Relaxed structures: PoCl

Biaxial strain was applied to PoCl in the (001) plane. Positive strain is tensile. The atoms and the rest of the lattice relaxed, so that the only stress is the imposed one.

PoCl (C2/m), relaxed in rVV10 (our DFT code):
{"group": "C2/m", "cell": {"a": 13.668, "b": 4.333, "c": 10.159, "beta": 123.98}, "sites": [["Cl", "4i", 0.1116, 0, 0.9539], ["Cl", "4i", 0.1308, 0.5, 0.6824], ["Po", "4i", 0.0716, 0, 0.3433], ["Po", "4i", 0.2037, 0.5, 0.2822]]}

PoCl (C2/m), relaxed in r2SCAN+rVV10 (our DFT code):
{"group": "C2/m", "cell": {"a": 13.644, "b": 4.251, "c": 10.229, "beta": 124.55}, "sites": [["Cl", "4i", 0.1084, 0, 0.9453], ["Cl", "4i", 0.137, 0.5, 0.68], ["Po", "4i", 0.0702, 0, 0.3452], ["Po", "4i", 0.2004, 0.5, 0.2874]]}

PoCl (C2/m), relaxed in HSE06+D3(BJ) (our DFT code):
{"group": "C2/m", "cell": {"a": 13.41, "b": 4.186, "c": 10.056, "beta": 124.37}, "sites": [["Cl", "4i", 0.1095, 0, 0.9462], ["Cl", "4i", 0.1357, 0.5, 0.6793], ["Po", "4i", 0.0679, 0, 0.3453], ["Po", "4i", 0.1985, 0.5, 0.2862]]}

PoCl (C2/m), relaxed in LDA (CP2K) (doubtful: it relaxed to a cell whose proportions differ from the given one's by over 8%):
{"group": "C2/m", "cell": {"a": 13.159, "b": 4.307, "c": 9.26, "beta": 121.85}, "sites": [["Cl", "4i", 0.1148, 0, 0.9555], ["Cl", "4i", 0.1283, 0.5, 0.678], ["Po", "4i", 0.0797, 0, 0.3628], ["Po", "4i", 0.1952, 0.5, 0.2641]]}

PoCl (C2/m), +0.75% biaxial strain in the (001) plane, relaxed in r2SCAN+D3(BJ) (our DFT code):
{"group": "C2/m", "cell": {"a": 13.811, "b": 4.279, "c": 10.317, "beta": 124.89}, "sites": [["Cl", "4i", 0.1071, 0, 0.9445], ["Cl", "4i", 0.1396, 0.5, 0.6794], ["Po", "4i", 0.0714, 0, 0.3431], ["Po", "4i", 0.2018, 0.5, 0.2894]]}

PoCl (C2/m), +0.75% biaxial strain in the (001) plane, relaxed in rVV10 (our DFT code):
{"group": "C2/m", "cell": {"a": 13.774, "b": 4.361, "c": 10.066, "beta": 123.88}, "sites": [["Cl", "4i", 0.1113, 0, 0.9533], ["Cl", "4i", 0.1326, 0.5, 0.6806], ["Po", "4i", 0.0732, 0, 0.3449], ["Po", "4i", 0.2028, 0.5, 0.281]]}

PoCl (C2/m), +0.75% biaxial strain in the (001) plane, relaxed in r2SCAN+rVV10 (our DFT code):
{"group": "C2/m", "cell": {"a": 13.748, "b": 4.283, "c": 10.191, "beta": 124.61}, "sites": [["Cl", "4i", 0.1079, 0, 0.9451], ["Cl", "4i", 0.1386, 0.5, 0.6789], ["Po", "4i", 0.0717, 0, 0.3457], ["Po", "4i", 0.2001, 0.5, 0.2869]]}

PoCl (C2/m), +0.75% biaxial strain in the (001) plane, relaxed in HSE06+D3(BJ) (our DFT code):
{"group": "C2/m", "cell": {"a": 13.516, "b": 4.219, "c": 10.026, "beta": 124.44}, "sites": [["Cl", "4i", 0.1092, 0, 0.9458], ["Cl", "4i", 0.1374, 0.5, 0.678], ["Po", "4i", 0.0693, 0, 0.3456], ["Po", "4i", 0.1983, 0.5, 0.2858]]}

PoCl (C2/m), +0.75% biaxial strain in the (001) plane, relaxed in LDA (CP2K) (doubtful: it relaxed to a cell whose proportions differ from the given one's by over 8%):
{"group": "C2/m", "cell": {"a": 13.259, "b": 4.341, "c": 9.207, "beta": 121.86}, "sites": [["Cl", "4i", 0.1142, 0, 0.9547], ["Cl", "4i", 0.1297, 0.5, 0.6764], ["Po", "4i", 0.0811, 0, 0.364], ["Po", "4i", 0.1945, 0.5, 0.2632]]}

PoCl (C2/m), +1.5% biaxial strain in the (001) plane, relaxed in r2SCAN+D3(BJ) (our DFT code):
{"group": "C2/m", "cell": {"a": 13.912, "b": 4.311, "c": 10.273, "beta": 124.89}, "sites": [["Cl", "4i", 0.1064, 0, 0.9441], ["Cl", "4i", 0.1413, 0.5, 0.6782], ["Po", "4i", 0.0729, 0, 0.3437], ["Po", "4i", 0.2015, 0.5, 0.2888]]}

PoCl (C2/m), +1.5% biaxial strain in the (001) plane, relaxed in rVV10 (our DFT code):
{"group": "C2/m", "cell": {"a": 13.878, "b": 4.394, "c": 9.974, "beta": 123.75}, "sites": [["Cl", "4i", 0.1105, 0, 0.9521], ["Cl", "4i", 0.1344, 0.5, 0.6791], ["Po", "4i", 0.0752, 0, 0.3469], ["Po", "4i", 0.2018, 0.5, 0.2793]]}

PoCl (C2/m), +1.5% biaxial strain in the (001) plane, relaxed in r2SCAN+rVV10 (our DFT code):
{"group": "C2/m", "cell": {"a": 13.849, "b": 4.315, "c": 10.146, "beta": 124.61}, "sites": [["Cl", "4i", 0.1072, 0, 0.9446], ["Cl", "4i", 0.1405, 0.5, 0.6776], ["Po", "4i", 0.0732, 0, 0.3464], ["Po", "4i", 0.1997, 0.5, 0.2863]]}

PoCl (C2/m), +1.5% biaxial strain in the (001) plane, relaxed in HSE06+D3(BJ) (our DFT code):
{"group": "C2/m", "cell": {"a": 13.616, "b": 4.251, "c": 9.992, "beta": 124.48}, "sites": [["Cl", "4i", 0.1087, 0, 0.9454], ["Cl", "4i", 0.1392, 0.5, 0.6769], ["Po", "4i", 0.0708, 0, 0.346], ["Po", "4i", 0.1982, 0.5, 0.2854]]}

PoCl (C2/m), +1.5% biaxial strain in the (001) plane, relaxed in LDA (CP2K) (doubtful: it relaxed to a cell whose proportions differ from the given one's by over 8%):
{"group": "C2/m", "cell": {"a": 13.361, "b": 4.373, "c": 9.157, "beta": 121.93}, "sites": [["Cl", "4i", 0.1137, 0, 0.9536], ["Cl", "4i", 0.1312, 0.5, 0.6746], ["Po", "4i", 0.0825, 0, 0.3654], ["Po", "4i", 0.1932, 0.5, 0.2621]]}

PoCl (C2/m), +2.25% biaxial strain in the (001) plane, relaxed in r2SCAN+D3(BJ) (our DFT code):
{"group": "C2/m", "cell": {"a": 14.013, "b": 4.342, "c": 10.23, "beta": 124.94}, "sites": [["Cl", "4i", 0.1057, 0, 0.9438], ["Cl", "4i", 0.1432, 0.5, 0.6768], ["Po", "4i", 0.0744, 0, 0.3444], ["Po", "4i", 0.201, 0.5, 0.2882]]}

PoCl (C2/m), +2.25% biaxial strain in the (001) plane, relaxed in rVV10 (our DFT code):
{"group": "C2/m", "cell": {"a": 13.981, "b": 4.426, "c": 9.893, "beta": 123.71}, "sites": [["Cl", "4i", 0.1102, 0, 0.9515], ["Cl", "4i", 0.1359, 0.5, 0.6771], ["Po", "4i", 0.0771, 0, 0.3487], ["Po", "4i", 0.2007, 0.5, 0.2777]]}

PoCl (C2/m), +2.25% biaxial strain in the (001) plane, relaxed in r2SCAN+rVV10 (our DFT code):
{"group": "C2/m", "cell": {"a": 13.95, "b": 4.347, "c": 10.102, "beta": 124.65}, "sites": [["Cl", "4i", 0.1065, 0, 0.9443], ["Cl", "4i", 0.1422, 0.5, 0.6765], ["Po", "4i", 0.0747, 0, 0.3471], ["Po", "4i", 0.1993, 0.5, 0.2857]]}

PoCl (C2/m), +2.25% biaxial strain in the (001) plane, relaxed in HSE06+D3(BJ) (our DFT code):
{"group": "C2/m", "cell": {"a": 13.715, "b": 4.282, "c": 9.966, "beta": 124.57}, "sites": [["Cl", "4i", 0.1081, 0, 0.9452], ["Cl", "4i", 0.1409, 0.5, 0.6757], ["Po", "4i", 0.0721, 0, 0.3463], ["Po", "4i", 0.1978, 0.5, 0.2851]]}

PoCl (C2/m), +2.25% biaxial strain in the (001) plane, relaxed in LDA (CP2K) (doubtful: it relaxed to a cell whose proportions differ from the given one's by over 8%):
{"group": "C2/m", "cell": {"a": 13.464, "b": 4.405, "c": 9.103, "beta": 121.99}, "sites": [["Cl", "4i", 0.1129, 0, 0.9526], ["Cl", "4i", 0.1325, 0.5, 0.6728], ["Po", "4i", 0.0842, 0, 0.367], ["Po", "4i", 0.1922, 0.5, 0.2607]]}

PoCl (C2/m), +2.25% biaxial strain in the (001) plane, other dimensions held, relaxed in r2SCAN+D3(BJ) (our DFT code):
{"group": "C2/m", "cell": {"a": 14.019, "b": 4.342, "c": 10.434, "beta": 125.45}, "sites": [["Cl", "4i", 0.1062, 0, 0.9436], ["Cl", "4i", 0.1438, 0.5, 0.6773], ["Po", "4i", 0.0727, 0, 0.3417], ["Po", "4i", 0.2019, 0.5, 0.2914]]}

PoCl (C2/m), +2.25% biaxial strain in the (001) plane, other dimensions held, relaxed in rVV10 (our DFT code):
{"group": "C2/m", "cell": {"a": 13.979, "b": 4.426, "c": 10.222, "beta": 124.56}, "sites": [["Cl", "4i", 0.1102, 0, 0.9523], ["Cl", "4i", 0.1367, 0.5, 0.6793], ["Po", "4i", 0.0737, 0, 0.3418], ["Po", "4i", 0.2037, 0.5, 0.2844]]}

PoCl (C2/m), +2.25% biaxial strain in the (001) plane, other dimensions held, relaxed in r2SCAN+rVV10 (our DFT code):
{"group": "C2/m", "cell": {"a": 13.953, "b": 4.347, "c": 10.305, "beta": 125.16}, "sites": [["Cl", "4i", 0.1071, 0, 0.9443], ["Cl", "4i", 0.1429, 0.5, 0.6767], ["Po", "4i", 0.073, 0, 0.3441], ["Po", "4i", 0.2004, 0.5, 0.2892]]}

PoCl (C2/m), +2.25% biaxial strain in the (001) plane, other dimensions held, relaxed in HSE06+D3(BJ) (our DFT code):
{"group": "C2/m", "cell": {"a": 13.718, "b": 4.282, "c": 10.128, "beta": 124.98}, "sites": [["Cl", "4i", 0.1086, 0, 0.9452], ["Cl", "4i", 0.1415, 0.5, 0.676], ["Po", "4i", 0.0706, 0, 0.3437], ["Po", "4i", 0.1987, 0.5, 0.2877]]}

PoCl (C2/m), +2.25% biaxial strain in the (001) plane, other dimensions held, relaxed in LDA (CP2K) (doubtful: it relaxed to a cell whose proportions differ from the given one's by over 8%):
{"group": "C2/m", "cell": {"a": 13.453, "b": 4.405, "c": 9.318, "beta": 122.44}, "sites": [["Cl", "4i", 0.113, 0, 0.9535], ["Cl", "4i", 0.1336, 0.5, 0.674], ["Po", "4i", 0.0809, 0, 0.3593], ["Po", "4i", 0.1961, 0.5, 0.2677]]}
